Relaxed surfaces of Zn2FeV3O11 (P-1)

Miller indices refer to the conventional cell with roughly a = 6.6 Å, b = 6.9 Å, c = 10.1 Å, alpha = 97.8°, beta = 102.3°, gamma = 101.3°. A slab's termination, or an adsorbate's site, needn't be the most stable one. Unless it was free, the lattice is the bulk crystal's, which may come from another functional.

A (001) slab (4 Fe, 44 O, 12 V and 8 Zn atoms), relaxed in r2SCAN with the first 38 atoms held:
68
Lattice="6.488 0 0 -1.3009 6.683 0 0 0 33.3607" pbc="T T F"
Zn 3.147 2.983 11.547
V -0.042 2.179 11.98
O 5.088 3.278 12.087
Zn 5.088 5.372 12.069
O 6.118 0.621 12.684
O 1.471 2.802 12.699
O 1.123 5.776 12.886
O 5.059 5.216 14.137
V 1.302 6.139 14.503
O -0.435 2.424 14.607
Fe 5.968 0.402 14.709
O 3.389 3.042 14.678
O 4.112 0.114 14.794
Fe 1.532 2.754 14.763
O 1.447 0.732 14.866
V 4.898 3.7 14.97
O 1.14 4.623 15.336
O 5.077 4.062 16.587
O 6.029 0.354 16.774
O 1.383 2.535 16.789
Zn 1.111 4.467 17.404
O 1.112 6.561 17.386
V 1.055 0.976 17.493
Zn 4.353 0.173 17.926
O 3.004 4.736 18.049
O 4.002 2.182 18.117
V 4.362 3.745 18.383
O -0.296 4.235 18.748
O 0.734 1.245 19.076
O 4.68 0.148 19.891
O 4.409 3.841 20.218
V -0.249 4.331 20.583
O 0.11 5.893 20.849
O 1.108 3.339 20.918
Zn 1.06 1.22 21.041
V 4.358 0.416 21.474
O 3 1.514 21.581
Zn 3.001 3.608 21.563
O 3.452 4.415 7.363
O 1.847 2.115 7.515
O 4.667 1.581 7.753
Zn 3.405 6.268 7.871
V 3.295 2.816 8.007
Zn 0.066 1.989 8.305
O -0.101 4.022 8.368
O -1.117 6.539 8.352
V 0.081 5.519 8.968
O 1.783 6.086 9.168
O 3.151 3.028 9.651
O 0.263 1.929 10.394
O -0.001 5.487 10.738
V 1.839 6.096 11.09
O 3.481 0.955 11.391
O 3.206 5.156 11.4
O 5.865 1.049 22.17
O 2.723 5.533 22.154
O 5.551 4.106 22.416
O 2.945 3.422 23.636
Fe 5.92 1.011 24.147
V -0.751 4.35 24.078
Fe 2.605 5.298 24.068
O 1.259 1.151 24.199
O 4.003 0.595 24.298
O 0.786 4.973 24.442
O 4.533 5.59 24.542
V 2.758 1.917 24.58
O 5.566 2.801 24.777
O 2.736 2.319 26.107

A (001) slab (4 Fe, 44 O, 12 V and 8 Zn atoms), relaxed in r2SCAN with the first 38 atoms held:
68
Lattice="6.488 0 0 -1.3009 6.683 0 0 0 32.7327" pbc="T T F"
Fe 5.968 0.402 11.593
Fe 1.532 2.754 11.646
O 3.389 3.042 11.562
O 4.112 0.114 11.677
O 1.447 0.732 11.749
V 4.898 3.7 11.853
O 1.14 4.623 12.219
O 5.077 4.062 13.47
O 6.029 0.354 13.657
O 1.383 2.535 13.672
Zn 1.111 4.467 14.287
O 1.112 6.561 14.269
V 1.055 0.976 14.376
Zn 4.353 0.173 14.809
O 3.004 4.736 14.932
O 4.002 2.182 15
V 4.362 3.745 15.266
O -0.296 4.235 15.631
O 0.734 1.245 15.959
O 4.68 0.148 16.774
O 4.409 3.841 17.102
V -0.249 4.331 17.466
O 0.11 5.893 17.732
O 1.108 3.339 17.801
Zn 1.06 1.22 17.924
V 4.358 0.416 18.357
Zn 3.001 3.608 18.446
O 3 1.514 18.464
O 5.872 1.039 19.076
O 2.729 5.54 19.061
O 5.524 4.013 19.263
O 2.972 3.452 20.514
V -0.785 4.375 20.88
O 3.966 0.661 20.984
Fe 5.933 0.991 21.14
O 1.301 1.278 21.055
Fe 2.58 5.321 21.086
O 0.723 5.034 21.171
O 0.263 2.014 7.348
O 0.128 5.571 7.517
O 3.229 1.012 7.926
O 3.003 4.96 7.941
V 1.62 6.057 8.078
Zn 3.093 2.924 8.541
Zn 4.927 5.378 8.639
V -0.109 2.186 8.871
O 4.989 3.334 8.958
O 6.041 0.548 9.487
O 1.441 2.785 9.636
O 1.213 5.801 9.811
O 5.056 5.214 11.044
V 1.306 6.152 11.449
O -0.442 2.405 11.473
V 2.806 1.923 21.283
O 4.554 5.671 21.26
O 5.544 2.861 21.689
O 2.899 2.274 22.922
O 2.671 5.291 23.097
O 5.861 0.845 23.246
O -0.877 4.741 23.775
V 4.221 5.889 23.861
Zn 5.673 2.697 24.093
Zn 1.019 5.152 24.192
V 2.492 2.019 24.655
O 2.184 0.38 24.807
O 1.11 3.115 24.792
O 3.984 2.504 25.216
O 3.849 6.061 25.384

A (011) slab (6 Fe, 66 O, 18 V and 12 Zn atoms), relaxed in r2SCAN:
102
Lattice="6.488 0 0 0.7865 12.7073 0 0 0 28.8561" pbc="T T F"
O 4.042 12.425 7.207
O 1.112 12.497 7.294
O 0.53 7.685 7.438
O 3.109 3.463 7.506
O 6.71 3.87 7.485
O 4.065 7.581 7.702
Zn 5.803 12.605 7.852
Zn 4.951 3.391 8.073
Fe 2.251 7.3 8.083
V 2.596 12.234 8.09
V 1.705 3.971 8.337
V 5.618 7.783 8.464
O 2.474 10.499 8.683
O 2.04 5.668 8.907
O 5.218 1.648 9.08
O 5.659 9.286 9.269
O 1.902 0.368 9.491
O 1.485 3.131 9.739
O 5.813 6.637 9.69
O 4.618 4.328 9.804
O 2.039 8.137 9.813
O 5.502 11.943 9.84
V 2.26 9.801 10.23
V 5.032 0.805 10.541
Zn 1.925 6.446 10.909
Fe 5.517 10.247 10.893
Zn 1.779 1.685 10.974
V 5.137 5.33 10.962
O 3.635 10.001 11.137
O 0.991 10.527 11.18
O 3.751 1.509 11.449
O 6.505 0.801 11.499
O 3.819 6.295 11.471
O 0.468 5.42 11.589
O 5.618 8.697 12.301
O 1.903 3.236 12.443
O 5.199 4.08 12.36
O 5.531 11.754 12.424
O 1.924 7.935 12.48
Fe 0.985 11.882 12.801
V 0.529 4.139 12.929
O 2.836 12.258 12.888
Zn 3.783 2.944 13.049
Zn 3.899 7.798 12.956
V 0.575 8.607 13.324
V 4.365 12.376 13.587
O 6.384 2.582 13.935
O 0.909 10.225 13.905
O 3.788 1.276 14.238
O 4.19 6.285 14.222
O 0.873 5.015 14.251
O 6.695 7.674 14.62
O 3.525 8.944 14.592
O 7.098 12.683 14.605
O 3.488 3.734 14.937
O 4.501 11.377 14.908
V 6.521 1.583 15.255
V 3.823 5.352 15.519
Zn 7.102 11.015 15.793
Zn 0.498 6.161 15.887
V 3.868 9.821 15.913
O 1.562 1.701 15.955
Fe 3.413 2.077 16.041
O 5.355 2.205 16.419
O 2.474 6.023 16.363
O 2.494 10.723 16.4
O 5.267 5.263 16.541
O 5.686 9.879 16.483
O 3.594 0.451 17.343
O 3.929 8.54 17.254
O 0.579 7.664 17.372
O 7.135 12.451 17.393
O 3.407 3.433 17.662
O 0.762 3.959 17.705
Fe 5.369 3.713 17.949
Zn 2.473 7.513 17.933
V 5.748 8.629 17.881
Zn 2.619 12.274 17.868
V 5.067 0.448 18.302
V 2.138 4.159 18.612
O 5.384 2.017 19.003
O 2.359 5.823 19.03
O 6.267 9.632 19.039
O 2.913 10.828 19.103
O 5.073 7.323 19.153
O 1.709 0.884 19.352
O 5.227 4.674 19.573
O 5.668 12.312 19.763
O 2.358 8.291 19.936
O 1.923 3.46 20.158
V 5.269 6.177 20.379
V 2.693 9.989 20.506
V 1.802 1.725 20.753
Fe 2.148 6.66 20.76
Zn 5.935 10.568 20.769
Zn 5.082 1.356 20.991
O 6.821 6.379 21.14
O 1.288 10.498 21.336
O 3.868 6.274 21.405
O 4.176 10.09 21.358
O 3.286 1.463 21.548
O 0.355 1.535 21.636

A (100) slab (4 Fe, 44 O, 12 V and 8 Zn atoms), relaxed in r2SCAN:
68
Lattice="6.8084 0 0 -1.3322 9.789 0 0 0 27.087" pbc="T T F"
O 2.204 8.354 7.265
O 5.634 1.645 8.285
O 2.782 1.578 8.377
O 2.474 5.67 8.62
O 4.38 7.391 8.747
V 2.677 8.025 8.733
Zn 0.797 1.615 8.793
O -0.504 5.779 8.844
Zn 4.365 5.279 9.052
V 4.236 1.59 9.202
O 0.897 3.499 9.18
Fe -0.721 7.782 9.323
V 1.037 5.115 9.404
O 2.963 9.523 9.547
O 4.251 3.433 9.741
O 1.159 7.572 9.699
O -0.747 9.702 9.813
O 4.302 1.58 11.175
O 1.179 5.305 11.176
O 4.235 5.353 11.209
O -0.833 7.454 11.253
V 0.86 0.253 11.561
O 1.159 1.869 11.586
V 4.372 3.34 11.6
Fe 1.199 7.266 11.634
O 3.112 7.756 11.781
V 4.537 6.802 12.008
O 0.992 9.247 12.019
O 5.844 3.511 12.287
Zn 2.961 9.766 12.277
Zn 1.06 3.695 12.405
O 5.017 9.697 12.644
O 3.123 3.504 12.787
O 1.1 6.796 13.477
O 4.892 6.575 13.611
O 4.201 0.077 14.301
O 0.975 3.674 14.443
Zn 4.932 9.676 14.682
O 1.48 0.07 14.801
Zn 3.031 3.604 14.81
O 5 4.124 15.069
V 1.455 6.568 15.08
O 2.879 5.615 15.307
V 2.952 0.241 15.488
O 6.165 1.713 15.502
V -0.344 3.329 15.526
Fe 4.792 6.104 15.453
O 0.016 5.916 15.835
O 3.021 2.001 15.913
O 1.756 8.018 15.879
O 4.812 8.065 15.912
O 3.073 0.149 17.347
O -0.07 3.668 17.274
O 4.833 5.798 17.389
O 3.029 3.847 17.541
V 4.955 8.255 17.684
Fe -0.095 5.589 17.764
O 6.427 0.082 17.908
V 3.088 1.992 17.885
Zn 1.626 8.092 18.036
O -0.312 7.592 18.243
Zn 6.526 1.966 18.294
O 1.612 5.979 18.34
V 3.315 5.345 18.354
O 3.518 7.7 18.468
O 4.542 2.003 18.711
O 1.69 1.937 18.802
O 3.788 5.016 19.822

A (101) slab (6 Fe, 66 O, 18 V and 12 Zn atoms), relaxed in r2SCAN:
102
Lattice="6.8084 0 0 -0.0925 12.914 0 0 0 29.0451" pbc="T T F"
O 5.537 3.867 7.387
O 5.385 10.559 7.441
O 2.573 10.433 7.623
O 0.7 5.684 7.919
Zn 0.579 10.47 7.96
O 0.341 8.604 8.291
V 5.886 5.061 8.362
O 4.358 6.089 8.444
V 4.044 10.509 8.414
Fe 2.429 5.735 8.537
O 0.516 11.961 9.155
O 2.334 1.108 9.5
O 4.105 11.849 9.552
O 2.466 4.273 9.7
O 2.314 7.218 9.681
V 0.775 8.121 9.823
Zn 4.271 0.852 9.903
O 6.233 1.364 9.946
O 4.207 9.433 9.867
O 6.097 4.388 9.953
V 0.911 0.394 10.058
Zn 4.29 7.418 10.069
O 6.229 7.232 10.492
O 1.112 9.491 10.692
O 4.18 2.521 10.993
V 2.698 3.41 11.112
Fe 6.101 3.026 11.169
V 4.273 10.804 11.234
O 1.21 2.542 11.53
O 1.049 12.716 11.757
O 4.17 12.679 11.819
O 5.722 10.534 11.884
O 4.075 6.761 11.994
Zn 0.962 10.757 12.156
Zn 6.146 6.363 12.282
O 3.105 10.312 12.343
O 2.956 4.431 12.402
O 1.38 6.55 12.391
O 6.005 4.411 12.724
O 5.992 1.695 12.817
Fe 1.149 1.307 13.112
V 2.837 6.279 13.062
V 4.554 0.787 13.168
O 3.089 1.671 13.472
O 6.063 7.652 13.801
O 0.925 9.846 13.932
O 0.995 2.916 14.345
Zn 2.954 9.546 14.252
V 6.327 3.845 14.369
O 2.93 7.585 14.351
O 1.064 0.059 14.546
O 4.838 12.782 14.498
O 2.971 5.257 14.694
V 6.382 8.997 14.676
O 4.906 9.926 14.7
Zn 2.947 3.297 14.793
O 4.976 2.996 15.113
O 6.647 5.189 15.245
O 2.812 11.171 15.573
Fe 4.753 11.535 15.933
V 1.347 12.055 15.877
V 3.063 6.563 15.983
O 6.718 11.148 16.228
O 6.705 8.431 16.321
O 2.945 8.411 16.643
O 2.796 2.53 16.702
O 4.52 6.292 16.653
Zn 6.563 6.48 16.763
Zn 4.939 2.085 16.889
O 1.826 6.082 17.051
O 1.731 0.164 17.226
O 0.179 2.308 17.161
O 4.852 0.127 17.287
O 4.691 10.3 17.515
V 1.628 2.039 17.81
V 3.204 9.432 17.933
Fe 6.609 9.816 17.876
O 1.722 10.321 18.052
O 4.789 3.352 18.353
O 6.48 5.61 18.553
Zn 1.611 5.424 18.976
V 4.99 12.448 18.986
O 6.613 8.456 19.093
O 6.476 11.479 19.098
Zn 1.63 11.991 19.142
O 1.693 3.41 19.178
V 5.126 4.721 19.222
O 3.435 8.569 19.344
O 3.587 5.624 19.364
O 1.796 0.993 19.492
O 3.568 11.735 19.545
O 5.386 0.882 19.889
Fe 3.472 7.108 20.508
V 1.857 2.333 20.63
O 1.543 6.754 20.601
V 0.014 7.781 20.683
O 5.56 4.238 20.754
Zn 5.322 2.372 21.085
O 5.2 7.158 21.126
O 3.328 2.409 21.422
O 0.516 2.283 21.604
O 0.363 8.976 21.66
